Relaxed structures from a DFT study of interstitial O at the coherent twin boundary on (111) in Al (Fm-3m)

They can include metastable forms, forms that only their symmetry keeps from distorting, and reference structures, such as a clean host or a free molecule. Many lattices were held, and may come from another functional. Learned potentials proposed many of the starting structures, and made any amorphous part.

A periodic cell with the fault and a point defect at one site (192 Al and 1 O atoms), relaxed in r2SCAN:
193
Lattice="8.4618 -4.8854 0 0 9.7708 0 0 0 36.9409" pbc="T T T"
Al 5.641 -3.256 2.262
Al 1.41 -0.813 2.262
Al 4.23 -0.813 2.262
Al 7.051 -0.814 2.262
Al 0 1.629 2.262
Al 2.82 1.629 2.259
Al 5.64 1.629 2.262
Al 1.411 4.071 2.262
Al 4.23 4.071 2.262
Al 7.051 4.072 2.262
Al -0.001 6.514 2.262
Al 2.82 6.515 2.262
Al 7.052 -4.071 4.564
Al 2.82 -1.627 4.564
Al 5.641 -1.627 4.564
Al 1.41 0.815 4.563
Al 4.23 0.815 4.563
Al 7.05 0.814 4.564
Al 0 3.257 4.564
Al 2.82 3.257 4.563
Al 5.64 3.257 4.564
Al 1.411 5.7 4.564
Al 4.229 5.7 4.564
Al -0.001 8.144 4.564
Al 4.23 -2.442 6.86
Al 7.051 -2.442 6.86
Al 0 0.001 6.86
Al 2.82 0.001 6.861
Al 5.64 0.001 6.86
Al 1.41 2.443 6.861
Al 4.23 2.443 6.861
Al 7.05 2.443 6.86
Al 0 4.886 6.86
Al 2.82 4.885 6.86
Al 5.64 4.886 6.86
Al 1.41 7.329 6.86
Al 5.641 -3.256 9.177
Al 8.461 -3.257 9.178
Al 1.409 -0.814 9.178
Al 4.231 -0.814 9.178
Al 7.05 -0.813 9.177
Al 2.82 1.629 9.178
Al 5.641 1.629 9.178
Al 1.41 4.072 9.178
Al 4.23 4.072 9.178
Al 7.052 4.072 9.177
Al -0.001 6.514 9.177
Al 2.82 6.514 9.177
Al 4.23 -2.442 11.495
Al 7.051 -2.442 11.495
Al 0 0.001 11.495
Al 2.82 -0.001 11.495
Al 5.64 0.001 11.495
Al 8.461 0 11.495
Al 1.408 2.444 11.495
Al 4.232 2.444 11.495
Al 7.051 2.444 11.495
Al 2.82 4.885 11.495
Al 5.641 4.886 11.495
Al 1.41 7.328 11.495
Al 7.05 -4.071 13.792
Al 2.82 -1.627 13.792
Al 5.641 -1.628 13.792
Al 1.408 0.814 13.796
Al 4.232 0.814 13.796
Al 7.051 0.814 13.792
Al 0 3.257 13.792
Al 2.82 3.26 13.796
Al 5.64 3.257 13.792
Al 8.461 3.257 13.792
Al 1.41 5.701 13.792
Al 4.23 5.701 13.792
Al 5.641 -3.256 16.096
Al 8.458 -3.257 16.1
Al 4.233 -0.816 16.1
Al 7.056 -0.817 16.092
Al 2.82 1.629 16.109
Al 5.643 1.628 16.1
Al 1.409 4.075 16.1
Al 4.231 4.075 16.1
Al 7.046 4.069 16.092
Al -0.001 6.514 16.096
Al 2.82 6.52 16.092
Al 1.407 8.955 16.1
Al 4.235 -2.442 18.4
Al 7.049 -2.446 18.4
Al 2.82 -0.013 18.403
Al 5.659 -0.01 18.387
Al 1.398 2.45 18.403
Al 4.242 2.45 18.403
Al 7.053 2.439 18.4
Al 0.002 4.89 18.4
Al 2.82 4.907 18.387
Al 5.638 4.89 18.4
Al 8.443 4.875 18.387
Al 1.405 7.329 18.4
Al 5.663 -1.645 20.723
Al 8.455 -1.625 20.712
Al 1.3 0.752 20.682
Al 4.34 0.752 20.682
Al 7.077 0.804 20.723
Al 8.439 3.24 20.723
Al 5.646 3.261 20.712
Al 2.82 3.384 20.682
Al 1.406 5.728 20.723
Al 4.234 5.728 20.723
Al 7.025 5.689 20.723
Al 2.82 8.136 20.712
O 2.82 1.629 21.311
Al 5.641 -3.256 23.039
Al 7.064 -0.821 23.047
Al 7.038 4.064 23.047
Al -0.001 6.514 23.039
Al 2.82 6.53 23.047
Al 8.447 -3.266 23.053
Al 4.246 -0.822 23.053
Al 5.655 1.62 23.053
Al 1.411 4.089 23.053
Al 4.229 4.089 23.053
Al 1.394 8.949 23.053
Al 2.82 1.629 23.174
Al 4.231 -2.436 25.357
Al 7.056 -2.445 25.357
Al 2.82 -0.006 25.381
Al 5.651 -0.005 25.36
Al 1.404 2.447 25.381
Al 4.236 2.447 25.381
Al 7.046 2.44 25.357
Al 0.005 4.883 25.357
Al 2.82 4.897 25.36
Al 5.635 4.883 25.357
Al 8.451 4.88 25.36
Al 1.409 7.335 25.357
Al 7.052 -4.069 27.681
Al 5.638 -1.628 27.681
Al 8.457 -1.625 27.689
Al 1.407 0.813 27.692
Al 4.233 0.813 27.692
Al 7.05 0.817 27.681
Al 2.82 3.26 27.692
Al 5.645 3.26 27.689
Al 1.408 5.698 27.681
Al 4.232 5.698 27.681
Al 0.002 8.143 27.681
Al 2.82 8.138 27.689
Al 8.46 -4.885 30.005
Al 4.232 -2.443 30.004
Al 7.05 -2.443 30.004
Al 2.82 -0.001 30.007
Al 5.641 0 30.005
Al 1.408 2.444 30.007
Al 4.232 2.444 30.007
Al 7.052 2.442 30.004
Al 0 4.887 30.004
Al 2.82 4.887 30.005
Al 5.64 4.887 30.004
Al 1.408 7.328 30.004
Al 5.641 -3.256 32.304
Al 1.41 -0.814 32.302
Al 4.23 -0.814 32.302
Al 7.051 -0.814 32.303
Al 0 1.629 32.302
Al 2.82 1.629 32.302
Al 5.641 1.629 32.302
Al 1.41 4.072 32.302
Al 4.23 4.072 32.302
Al 7.051 4.072 32.303
Al -0.001 6.514 32.304
Al 2.82 6.515 32.303
Al 7.051 -4.07 34.604
Al 2.82 -1.627 34.604
Al 5.64 -1.628 34.604
Al 1.409 0.814 34.606
Al 4.231 0.814 34.606
Al 7.051 0.815 34.604
Al 0 3.257 34.604
Al 2.82 3.258 34.606
Al 5.64 3.257 34.604
Al 1.41 5.7 34.604
Al 4.231 5.7 34.604
Al 0 8.143 34.604
Al 4.23 -2.443 36.903
Al 7.051 -2.441 36.903
Al 0 0.001 36.904
Al 2.82 0 36.905
Al 5.64 0.001 36.904
Al 8.46 0 36.903
Al 1.41 2.443 36.905
Al 4.231 2.443 36.905
Al 7.051 2.444 36.903
Al 2.82 4.885 36.904
Al 5.641 4.886 36.903
Al 1.411 7.328 36.903
